Relaxed structures from a DFT study of a Ga dangling bond (backed by three N) near the interface of SiO2 on GaN(1-100)

They can include metastable forms and reference structures, such as a clean host or a free molecule. Learned potentials proposed many of the starting structures, and made any amorphous part.

A reaction's end (Ga80H5N80O70Si35, net moment 1 μB), relaxed in r2SCAN:
270
Lattice="12.7344 0 0 0 10.3688 0 -0.7418 0.9081 25.2844" pbc="T T T"
N 10.891 4.7 0.417
Ga 10.901 2.725 0.594
N 4.575 4.844 0.633
Ga 1.392 8.043 0.609
N 10.852 9.886 0.649
N 1.46 10.034 0.604
Ga 1.401 2.796 0.692
N 7.714 4.611 0.709
N 1.395 4.748 0.674
Ga 10.937 7.934 0.66
Ga 7.731 7.979 0.675
Ga 4.592 2.885 0.806
Ga 4.544 8.064 0.821
N 4.617 10.017 0.834
Ga 7.73 2.696 0.936
N 7.692 9.97 0.895
Ga 12.518 0.236 1.502
Ga 12.48 5.423 1.476
N 12.508 2.187 1.577
Ga 9.341 5.356 1.558
Ga 2.967 5.482 1.602
N 9.359 7.3 1.639
N 12.553 7.375 1.595
Ga 9.342 0.202 1.723
Ga 2.981 0.283 1.7
N 9.401 2.149 1.725
N 2.98 2.235 1.688
Ga 6.167 5.423 1.669
N 2.914 7.422 1.683
N 6.139 7.362 1.71
Ga 6.146 0.261 1.841
N 6.113 2.203 1.833
Ga 12.507 2.821 3.419
N 2.97 4.809 3.441
N 9.346 4.766 3.428
N 12.503 4.783 3.354
Ga 12.53 8.004 3.431
N 12.525 9.969 3.38
Ga 9.369 2.814 3.523
Ga 2.965 2.854 3.509
N 6.151 4.795 3.506
Ga 2.938 8.023 3.512
Ga 6.153 7.998 3.541
Ga 9.35 7.968 3.476
N 9.348 9.925 3.528
N 2.963 9.981 3.506
Ga 6.149 2.846 3.611
N 6.146 9.947 3.616
Ga 1.35 5.427 4.346
Ga 1.349 0.248 4.378
Ga 10.961 0.219 4.385
N 1.354 2.204 4.384
N 10.959 2.176 4.415
Ga 4.545 5.441 4.41
Ga 7.767 5.417 4.399
Ga 10.944 5.416 4.353
N 1.353 7.378 4.422
N 4.533 7.385 4.44
N 7.762 7.362 4.43
N 10.958 7.365 4.399
Ga 4.537 0.246 4.465
Ga 7.768 0.224 4.459
N 4.535 2.2 4.463
N 7.774 2.182 4.454
Ga 1.36 2.833 6.223
Ga 10.938 2.826 6.241
N 1.362 4.789 6.198
N 4.556 4.792 6.247
N 7.76 4.782 6.241
N 10.935 4.782 6.206
Ga 10.954 8.005 6.242
N 1.365 9.971 6.219
N 10.948 9.959 6.229
Ga 4.551 2.839 6.279
Ga 7.765 2.828 6.277
Ga 1.367 8.015 6.258
Ga 4.542 8.016 6.279
Ga 7.757 8.006 6.268
N 4.543 9.966 6.282
N 7.757 9.958 6.283
Ga 2.948 5.43 7.145
N 2.947 2.193 7.152
N 6.16 2.192 7.171
N 9.355 2.189 7.189
N 12.517 2.188 7.161
Ga 6.162 5.424 7.159
Ga 9.355 5.418 7.16
Ga 12.515 5.423 7.153
N -0.201 7.375 7.213
N 2.948 7.382 7.212
N 6.146 7.375 7.177
N 9.364 7.369 7.165
Ga -0.209 10.602 7.164
Ga 2.944 10.607 7.169
Ga 6.148 10.604 7.169
Ga 9.361 10.601 7.164
Ga -0.227 2.832 8.987
Ga 2.958 2.834 8.974
Ga 6.164 2.837 8.999
Ga 9.341 2.831 9.028
N -0.223 4.789 8.996
N 2.952 4.791 8.978
N 6.168 4.79 8.999
N 9.351 4.781 9.003
Ga 6.141 8.013 9.015
Ga 9.369 8.013 8.995
N -0.208 9.962 8.997
N 2.953 9.967 8.998
N 6.143 9.963 8.992
N 9.351 9.968 8.997
Ga -0.182 8.014 9.065
Ga 2.952 8.022 9.067
N 1.366 2.174 9.866
N 4.563 2.182 9.872
N 10.931 2.196 9.948
Ga 4.556 5.437 9.882
Ga 7.767 5.403 9.942
Ga 1.367 5.452 9.914
N 7.763 7.355 9.869
Ga 1.375 10.578 9.943
Ga 4.548 10.59 9.915
Ga 7.736 10.621 9.883
Ga 10.944 10.606 9.917
N 7.739 2.208 9.96
Ga 10.928 5.41 9.956
N 4.547 7.387 9.989
N 10.951 7.364 9.959
N 1.397 7.396 10.088
Ga 1.374 2.867 11.642
Ga 4.551 2.842 11.671
N 1.358 4.83 11.724
N 4.56 4.8 11.686
Ga 7.771 8.031 11.653
N 4.528 9.956 11.736
N 7.72 9.976 11.682
N 10.946 9.951 11.733
Ga 7.712 2.831 11.822
Ga 10.939 2.846 11.784
N 7.785 4.773 11.804
N 10.906 4.793 11.808
Ga 10.956 8.002 11.78
N 1.382 9.93 11.767
Ga 4.572 8.021 11.854
Ga 1.409 8.01 12.023
N 2.948 2.225 12.524
N -0.166 2.145 12.618
N 6.248 7.331 12.62
Ga 9.323 10.58 12.603
N 6.089 2.137 12.732
N 9.336 2.145 12.652
Ga 2.981 5.41 12.66
Ga 6.145 5.375 12.662
N 9.32 7.419 12.659
Ga -0.205 10.544 12.702
Ga 6.132 10.543 12.675
Ga 2.957 10.613 12.727
Ga -0.216 5.368 12.757
Ga 9.342 5.438 12.814
N -0.245 7.321 12.917
N 3.098 7.365 13.116
H 9.365 2.42 13.637
Si 0.036 2.76 14.248
Si 2.892 2.862 14.168
O 2.883 4.449 14.164
O 5.991 4.406 14.194
O 6.094 9.536 14.2
O 9.162 9.773 14.201
H 2.876 10.284 14.203
Si 5.754 2.833 14.339
O -0.189 4.342 14.262
Si 6.372 7.963 14.267
Si 9.217 8.177 14.267
O -0.229 9.615 14.28
Si 12.15 8.074 14.524
O 9.478 5.034 14.589
O 1.506 2.297 14.787
O 4.268 2.35 14.828
Si 3.629 7.477 14.895
O 7.829 7.594 14.902
O 5.208 7.077 14.959
O 10.605 7.75 14.954
O 11.649 1.929 15.062
O 6.661 2.145 15.45
O 3.675 8.92 15.678
O 0.17 7.382 15.767
O 2.852 6.447 15.863
Si 9.367 4.716 16.162
O 7.907 4.135 16.502
Si 11.384 2.312 16.606
O 10.396 3.556 16.616
Si 7.281 2.702 16.829
O 8.269 1.482 17.134
O 9.61 5.886 17.248
O 0.056 2.741 17.264
Si 3.888 9.186 17.28
O 10.804 1.053 17.431
Si 0.099 7.598 17.386
Si 2.792 6.432 17.496
O 0.385 9.181 17.577
O 2.779 10.313 17.645
O 1.251 6.609 17.955
O 3.638 7.732 17.972
O 5.276 9.675 17.982
O 6.33 2.962 18.093
Si 9.377 1.084 18.197
O 3.425 5.116 18.183
O 11.485 7.292 18.199
Si 1.427 10.005 18.482
Si 10.122 6.539 18.629
Si 0.435 2.525 18.819
O 9.067 10.018 18.786
O 0.809 0.983 19.078
O 8.943 7.507 19.148
O 1.645 3.484 19.152
O 9.399 2.237 19.338
O 4.157 2.809 19.366
Si 3.114 4.032 19.357
Si 5.742 2.572 19.536
Si 5.629 9.865 19.582
O 11.936 2.955 19.748
O 1.828 9.016 19.671
Si 8.561 8.908 19.824
O 6.047 1.03 19.863
O 10.438 5.598 19.937
O 6.944 8.991 19.983
Si 10.592 2.398 20.428
O 4.315 9.555 20.505
O 6.363 3.443 20.763
O 3.171 4.664 20.834
Si 2.911 8.779 20.824
O 3.29 7.229 20.894
O 10.906 0.915 20.954
O 8.166 5.336 21.163
O 5.495 5.872 21.226
O 9.414 9.111 21.208
Si 9.765 5.081 21.329
O 10.089 3.498 21.493
Si 3.895 5.905 21.529
Si 6.687 4.816 21.554
O 12.059 8.985 21.775
Si 10.715 9.913 21.788
O 2.066 9.156 22.14
O 10.336 5.768 22.717
H 6.399 8.823 22.652
H 7.13 8.933 22.679
Si 0.585 9.292 22.79
O 3.516 5.82 23.112
O 0.312 10.878 23.115
O 6.69 4.723 23.183
O 10.525 10.422 23.305
O 2.626 0.896 23.85
O 8.207 11.019 23.833
O 5.421 11.078 23.889
O 8.269 6.659 23.968
Si 9.878 6.476 24.111
O 5.644 6.882 24.173
O 0.556 8.432 24.155
Si 9.743 1.027 24.289
Si 1.091 1.292 24.265
Si 6.902 5.892 24.273
O 10.081 2.594 24.364
O 0.781 2.856 24.37
Si 4.047 6.648 24.382
O 10.462 7.928 24.376
Si 6.857 1.169 24.543
Si 4.025 1.308 24.508
O 4.075 2.903 24.547
O 3.467 8.122 24.529
O 6.963 2.743 24.652
H 0.685 5.996 24.993

A reaction's end (Ga80H5N80O70Si35, net moment 1 μB), relaxed in r2SCAN under constraints:
270
Lattice="12.7344 0 0 0 10.3688 0 -0.7418 0.9081 25.2844" pbc="T T T"
N 10.896 4.706 0.413
Ga 10.907 2.733 0.592
N 4.571 4.844 0.631
Ga 1.394 8.046 0.604
N 10.853 9.893 0.645
N 1.464 10.037 0.599
Ga 1.405 2.798 0.686
N 7.717 4.611 0.7
N 1.397 4.751 0.669
Ga 10.934 7.939 0.651
Ga 7.742 8.018 0.699
Ga 4.594 2.887 0.805
Ga 4.552 8.064 0.806
N 4.623 10.018 0.83
Ga 7.735 2.701 0.95
N 7.699 9.988 0.905
Ga 12.521 0.24 1.495
Ga 9.341 5.364 1.545
Ga 12.483 5.427 1.47
N 12.513 2.191 1.573
Ga 2.967 5.484 1.597
N 9.346 7.313 1.629
N 12.551 7.379 1.587
Ga 9.35 0.213 1.724
Ga 2.985 0.285 1.694
N 2.982 2.235 1.685
N 9.409 2.157 1.727
Ga 6.171 5.428 1.653
N 2.921 7.425 1.674
N 6.161 7.372 1.687
Ga 6.149 0.269 1.84
N 6.113 2.208 1.835
N 12.506 4.787 3.348
Ga 12.511 2.825 3.414
N 2.971 4.812 3.436
N 9.349 4.775 3.419
Ga 12.533 8.009 3.424
N 12.528 9.973 3.374
Ga 9.374 2.823 3.522
Ga 2.967 2.856 3.505
N 6.153 4.803 3.494
Ga 2.941 8.027 3.503
Ga 6.159 8.001 3.525
Ga 9.352 7.972 3.467
N 9.353 9.929 3.526
N 2.966 9.984 3.501
Ga 6.15 2.854 3.609
N 6.149 9.95 3.613
Ga 1.351 5.43 4.34
Ga 10.947 5.42 4.346
Ga 10.964 0.224 4.381
Ga 1.352 0.251 4.372
N 1.357 2.207 4.38
N 7.777 2.188 4.448
N 10.964 2.181 4.412
Ga 4.547 5.444 4.402
Ga 7.77 5.423 4.391
N 1.355 7.381 4.414
N 4.54 7.389 4.426
N 7.764 7.367 4.422
N 10.959 7.37 4.39
Ga 4.54 0.249 4.459
Ga 7.771 0.229 4.455
N 4.537 2.203 4.459
Ga 1.362 2.836 6.218
Ga 10.941 2.83 6.237
N 1.363 4.792 6.192
N 4.559 4.796 6.24
N 7.762 4.786 6.232
N 10.937 4.786 6.199
Ga 10.956 8.009 6.234
N 1.367 9.974 6.213
N 10.951 9.963 6.224
Ga 4.552 2.843 6.275
Ga 7.768 2.832 6.272
Ga 1.37 8.019 6.251
Ga 4.546 8.018 6.268
Ga 7.759 8.01 6.26
N 4.545 9.969 6.276
N 7.759 9.961 6.278
N 2.949 2.196 7.146
Ga 2.95 5.433 7.138
Ga 12.518 5.427 7.147
N 6.163 2.196 7.164
N 9.358 2.192 7.183
N 12.519 2.191 7.157
Ga 6.165 5.428 7.152
Ga 9.357 5.421 7.153
N -0.199 7.378 7.205
N 2.952 7.385 7.202
N 6.148 7.378 7.168
N 9.366 7.373 7.157
Ga -0.207 10.605 7.159
Ga 2.947 10.61 7.163
Ga 6.151 10.607 7.163
Ga 9.364 10.605 7.159
Ga -0.225 2.835 8.982
Ga 2.958 2.836 8.968
Ga 6.166 2.84 8.993
Ga 9.343 2.833 9.022
N -0.222 4.791 8.99
N 2.953 4.794 8.971
N 6.17 4.793 8.992
N 9.353 4.783 8.996
Ga 6.142 8.016 9.008
Ga 9.371 8.015 8.988
N -0.206 9.964 8.992
N 2.954 9.969 8.992
N 6.144 9.965 8.986
N 9.353 9.971 8.991
Ga -0.181 8.016 9.058
Ga 2.954 8.024 9.059
N 1.368 2.176 9.861
N 4.564 2.184 9.864
N 10.933 2.199 9.943
Ga 4.557 5.44 9.875
Ga 7.768 5.406 9.935
Ga 1.369 5.454 9.909
N 7.764 7.358 9.861
Ga 1.377 10.58 9.938
Ga 4.549 10.593 9.909
Ga 7.738 10.623 9.876
Ga 10.945 10.608 9.912
N 7.741 2.21 9.952
Ga 10.929 5.412 9.951
N 4.549 7.39 9.981
N 10.952 7.366 9.952
N 1.399 7.398 10.081
Ga 1.376 2.868 11.638
Ga 7.773 8.033 11.646
Ga 4.551 2.845 11.662
N 1.359 4.831 11.718
N 4.56 4.802 11.679
N 4.53 9.958 11.729
N 7.721 9.979 11.676
N 10.947 9.952 11.728
Ga 7.713 2.833 11.814
Ga 10.94 2.847 11.78
N 7.786 4.775 11.796
N 10.906 4.795 11.803
Ga 4.573 8.023 11.847
Ga 10.957 8.004 11.774
N 1.384 9.931 11.762
Ga 1.41 8.011 12.017
N 2.95 2.226 12.52
N -0.164 2.145 12.614
N 9.336 2.147 12.646
N 6.249 7.333 12.612
Ga 9.324 10.583 12.598
N 6.088 2.139 12.719
Ga 2.982 5.412 12.654
Ga 6.146 5.377 12.653
N 9.32 7.42 12.652
Ga -0.204 10.545 12.697
Ga 6.133 10.545 12.667
Ga 2.959 10.614 12.721
Ga -0.215 5.368 12.753
Ga 9.342 5.439 12.809
N -0.244 7.321 12.91
N 3.099 7.367 13.11
H 9.364 2.424 13.63
Si 0.036 2.759 14.245
Si 2.895 2.862 14.164
O 2.885 4.449 14.158
O 5.991 4.409 14.184
O 6.094 9.537 14.193
O 9.163 9.773 14.195
H 2.882 10.284 14.198
Si 5.758 2.836 14.325
O -0.19 4.341 14.257
Si 6.372 7.965 14.26
Si 9.218 8.177 14.26
O -0.228 9.614 14.274
Si 12.151 8.073 14.518
O 9.466 5.029 14.584
O 1.508 2.298 14.783
O 4.274 2.353 14.822
Si 3.63 7.477 14.891
O 7.829 7.596 14.895
O 10.605 7.749 14.947
O 5.209 7.077 14.952
O 11.648 1.924 15.054
O 6.681 2.146 15.422
O 3.676 8.918 15.679
O 0.17 7.379 15.758
O 2.852 6.445 15.856
Si 9.361 4.713 16.159
O 7.902 4.135 16.51
Si 11.373 2.3 16.599
O 10.388 3.547 16.605
Si 7.273 2.698 16.815
O 8.252 1.476 17.138
O 9.613 5.885 17.241
O 0.043 2.726 17.26
Si 3.893 9.177 17.282
O 10.786 1.041 17.419
Si 0.099 7.596 17.378
Si 2.789 6.425 17.488
O 0.395 9.177 17.565
O 2.791 10.308 17.654
O 1.248 6.601 17.946
O 3.635 7.723 17.969
O 5.287 9.654 17.982
O 6.289 2.949 18.055
Si 9.365 1.083 18.197
O 3.423 5.107 18.171
O 11.482 7.3 18.19
Si 1.431 9.998 18.481
Si 10.12 6.544 18.622
Si 0.43 2.515 18.814
O 9.046 10.026 18.802
O 0.809 0.975 19.076
O 1.64 3.479 19.132
O 8.94 7.512 19.14
O 9.4 2.245 19.327
Si 3.106 4.028 19.349
O 4.147 2.804 19.376
Si 5.735 2.566 19.513
Si 5.628 9.86 19.583
O 1.819 9.005 19.67
O 6.05 1.028 19.844
O 11.937 2.947 19.75
Si 8.555 8.905 19.836
O 10.439 5.602 19.927
O 6.937 8.985 20.013
Si 10.587 2.399 20.424
O 4.302 9.569 20.492
O 6.382 3.442 20.722
O 3.149 4.67 20.822
Si 2.909 8.779 20.821
O 3.302 7.234 20.892
O 10.888 0.913 20.951
O 8.167 5.343 21.154
O 5.484 5.85 21.225
O 9.415 9.1 21.216
Si 9.767 5.086 21.32
O 10.084 3.502 21.485
Si 6.69 4.804 21.535
Si 3.884 5.899 21.525
O 12.057 8.989 21.773
Si 10.71 9.912 21.79
O 2.065 9.155 22.138
H 6.279 8.806 22.492
O 10.354 5.772 22.703
Si 0.584 9.294 22.785
O 3.48 5.812 23.103
O 0.317 10.881 23.111
O 6.696 4.679 23.159
O 10.53 10.427 23.307
O 2.632 0.897 23.846
O 8.214 11.049 23.824
O 8.271 6.602 23.942
O 5.43 11.085 23.891
Si 9.878 6.47 24.098
O 5.631 6.815 24.143
O 0.553 8.433 24.151
Si 9.749 1.039 24.284
Si 1.097 1.294 24.259
Si 6.901 5.848 24.251
O 10.097 2.604 24.363
O 0.789 2.858 24.366
Si 4.037 6.632 24.369
O 10.438 7.932 24.366
Si 6.864 1.178 24.547
Si 4.031 1.311 24.504
O 4.076 2.907 24.546
O 3.482 8.115 24.519
H 7.053 8.728 24.474
O 6.96 2.751 24.667
H 0.688 5.999 24.987

A reaction's end (Ga80H5N80O70Si35, net moment 1 μB), relaxed in HSE06:
270
Lattice="12.7344 0 0 0 10.3688 0 -0.7418 0.9081 25.2844" pbc="T T T"
N 10.891 4.695 0.422
Ga 10.9 2.72 0.596
N 4.575 4.835 0.635
Ga 1.391 8.042 0.605
N 10.851 9.883 0.65
N 1.458 10.034 0.607
Ga 1.401 2.792 0.694
N 7.714 4.606 0.71
N 1.394 4.744 0.677
Ga 10.936 7.93 0.663
Ga 7.73 7.975 0.677
Ga 4.591 2.877 0.807
Ga 4.544 8.055 0.817
N 4.614 10.009 0.833
Ga 7.728 2.69 0.932
N 7.689 9.968 0.896
Ga 12.516 0.234 1.502
Ga 12.481 5.421 1.476
N 12.506 2.184 1.577
Ga 9.34 5.354 1.556
Ga 2.967 5.478 1.6
N 9.359 7.297 1.64
N 12.554 7.373 1.593
Ga 9.34 0.199 1.72
Ga 2.981 0.28 1.697
N 9.397 2.146 1.723
N 2.979 2.23 1.688
Ga 6.167 5.419 1.665
N 2.912 7.419 1.678
N 6.136 7.358 1.709
Ga 6.143 0.258 1.837
N 6.112 2.199 1.832
Ga 12.507 2.819 3.417
N 2.97 4.807 3.438
N 9.346 4.764 3.426
N 12.503 4.782 3.353
Ga 12.531 8.002 3.428
N 12.525 9.967 3.378
Ga 9.367 2.812 3.519
Ga 2.965 2.851 3.507
N 6.151 4.792 3.502
Ga 2.938 8.02 3.507
Ga 6.153 7.995 3.537
Ga 9.351 7.965 3.474
N 9.348 9.923 3.524
N 2.963 9.978 3.503
Ga 6.149 2.844 3.607
N 6.146 9.945 3.612
Ga 1.35 5.425 4.342
Ga 10.944 5.414 4.349
Ga 1.35 0.245 4.374
Ga 10.96 0.217 4.381
N 1.354 2.202 4.38
N 7.773 2.18 4.449
N 10.958 2.175 4.41
Ga 4.545 5.438 4.405
Ga 7.767 5.415 4.395
N 1.353 7.376 4.417
N 4.533 7.383 4.435
N 7.761 7.36 4.425
N 10.958 7.364 4.395
Ga 4.537 0.243 4.46
Ga 7.768 0.222 4.454
N 4.535 2.198 4.458
Ga 1.361 2.832 6.218
Ga 10.939 2.824 6.236
N 1.363 4.788 6.194
N 4.557 4.791 6.242
N 7.761 4.781 6.236
N 10.936 4.781 6.201
Ga 10.955 8.004 6.237
N 1.366 9.97 6.214
N 10.949 9.958 6.223
Ga 4.551 2.837 6.274
Ga 7.765 2.826 6.271
Ga 1.369 8.014 6.252
Ga 4.542 8.014 6.273
Ga 7.757 8.004 6.261
N 4.543 9.964 6.276
N 7.758 9.956 6.277
N 2.948 2.192 7.146
Ga 2.949 5.428 7.139
Ga 12.517 5.422 7.147
N 6.161 2.192 7.164
N 9.355 2.188 7.182
N 12.518 2.188 7.154
Ga 6.163 5.423 7.152
Ga 9.356 5.416 7.154
N -0.2 7.375 7.205
N 2.949 7.381 7.205
N 6.146 7.374 7.169
N 9.365 7.368 7.158
Ga -0.209 10.601 7.156
Ga 2.946 10.606 7.162
Ga 6.149 10.603 7.162
Ga 9.362 10.6 7.157
Ga -0.225 2.832 8.979
Ga 2.96 2.833 8.968
Ga 6.165 2.836 8.991
Ga 9.342 2.83 9.02
N -0.221 4.789 8.989
N 2.954 4.791 8.971
N 6.17 4.79 8.992
N 9.353 4.78 8.997
Ga 6.142 8.011 9.006
Ga 9.37 8.012 8.987
N -0.206 9.961 8.988
N 2.955 9.967 8.991
N 6.144 9.962 8.983
N 9.353 9.968 8.988
Ga -0.181 8.013 9.056
Ga 2.954 8.021 9.058
N 1.368 2.175 9.858
N 4.566 2.182 9.865
N 10.934 2.197 9.938
Ga 4.557 5.436 9.873
Ga 7.768 5.402 9.934
Ga 10.93 5.409 9.948
Ga 1.369 5.451 9.905
N 7.764 7.355 9.859
N 10.952 7.364 9.95
Ga 1.377 10.578 9.933
Ga 4.55 10.59 9.905
Ga 7.737 10.62 9.871
Ga 10.945 10.605 9.906
N 7.74 2.208 9.95
N 4.549 7.387 9.978
N 1.399 7.396 10.078
Ga 1.376 2.869 11.633
Ga 7.773 8.032 11.643
Ga 4.556 2.843 11.664
N 1.361 4.831 11.713
N 4.563 4.799 11.675
N 4.532 9.956 11.725
N 7.721 9.977 11.669
N 10.948 9.952 11.721
Ga 7.714 2.831 11.812
Ga 10.941 2.846 11.774
N 7.788 4.773 11.796
N 10.907 4.794 11.8
Ga 4.576 8.021 11.842
Ga 10.958 8.004 11.771
N 1.384 9.93 11.755
Ga 1.41 8.01 12.011
N 2.95 2.226 12.512
N -0.164 2.145 12.608
N 9.339 2.144 12.636
Ga 2.984 5.407 12.649
Ga 6.147 5.373 12.649
N 6.251 7.33 12.606
N 9.321 7.421 12.644
Ga 9.325 10.579 12.586
N 6.094 2.137 12.725
Ga -0.213 5.368 12.744
Ga -0.202 10.544 12.688
Ga 6.134 10.543 12.661
Ga 2.96 10.614 12.711
Ga 9.343 5.441 12.806
N -0.242 7.322 12.904
N 3.102 7.364 13.097
H 9.369 2.413 13.619
O 2.886 4.443 14.149
Si 0.042 2.763 14.236
Si 2.894 2.859 14.154
O -0.18 4.341 14.243
O 5.986 4.402 14.176
Si 6.374 7.963 14.249
Si 9.217 8.18 14.249
O 6.098 9.532 14.181
O 9.16 9.772 14.182
H 2.879 10.284 14.193
Si 5.754 2.835 14.33
O -0.229 9.614 14.261
Si 12.148 8.078 14.508
O 9.468 5.052 14.586
O 1.509 2.298 14.773
O 4.269 2.347 14.811
O 5.211 7.077 14.938
Si 3.635 7.479 14.874
O 7.83 7.601 14.883
O 10.605 7.757 14.932
O 11.657 1.939 15.053
O 6.652 2.162 15.456
O 3.685 8.916 15.662
O 2.853 6.45 15.835
O 0.16 7.392 15.756
Si 9.36 4.729 16.154
O 7.9 4.152 16.493
Si 11.377 2.323 16.591
O 10.387 3.562 16.59
Si 7.269 2.727 16.831
O 8.251 1.51 17.15
O 0.039 2.75 17.264
O 9.607 5.883 17.254
Si 3.888 9.176 17.265
O 10.787 1.063 17.401
Si 0.097 7.592 17.374
Si 2.791 6.427 17.465
O 0.386 9.168 17.585
O 2.777 10.298 17.621
O 1.253 6.6 17.925
O 3.636 7.721 17.947
O 5.269 9.663 17.978
O 6.32 2.999 18.092
Si 9.376 1.102 18.188
O 3.421 5.112 18.152
O 11.489 7.279 18.189
Si 1.435 9.996 18.472
Si 10.121 6.546 18.627
Si 0.441 2.52 18.809
O 9.066 10.037 18.774
O 0.816 0.978 19.053
O 1.659 3.471 19.126
O 8.95 7.528 19.134
O 9.428 2.246 19.331
Si 3.11 4.051 19.344
O 4.167 2.847 19.396
Si 5.749 2.591 19.535
Si 5.63 9.877 19.57
O 1.852 9.02 19.664
O 6.044 1.044 19.829
O 11.962 2.951 19.76
Si 8.564 8.926 19.81
O 10.432 5.618 19.942
O 6.949 9.012 19.972
Si 10.609 2.407 20.428
O 4.322 9.586 20.504
O 6.391 3.432 20.77
O 3.127 4.718 20.805
Si 2.925 8.805 20.83
O 3.332 7.268 20.935
O 10.909 0.929 20.965
O 8.168 5.336 21.167
O 5.489 5.84 21.225
O 9.42 9.129 21.191
Si 9.767 5.09 21.329
O 10.102 3.511 21.483
Si 3.893 5.913 21.531
Si 6.695 4.807 21.559
O 12.058 9 21.774
Si 10.714 9.924 21.785
O 2.06 9.188 22.129
H 6.4 8.835 22.627
O 10.331 5.767 22.723
H 7.135 8.915 22.687
Si 0.584 9.306 22.786
O 3.521 5.804 23.113
O 0.305 10.886 23.123
O 6.705 4.724 23.186
O 10.512 10.419 23.303
O 8.202 11.016 23.842
O 2.62 0.895 23.857
O 5.416 11.071 23.895
O 8.272 6.658 23.982
Si 9.878 6.47 24.119
O 0.563 8.444 24.147
O 5.643 6.87 24.175
Si 9.737 1.022 24.293
Si 1.088 1.293 24.271
Si 6.906 5.891 24.277
O 10.074 2.585 24.37
O 0.782 2.854 24.376
Si 4.048 6.633 24.383
O 10.465 7.917 24.387
Si 6.851 1.163 24.546
Si 4.022 1.301 24.511
O 3.468 8.102 24.532
O 4.072 2.893 24.552
O 6.952 2.735 24.651
H 0.684 5.986 24.996
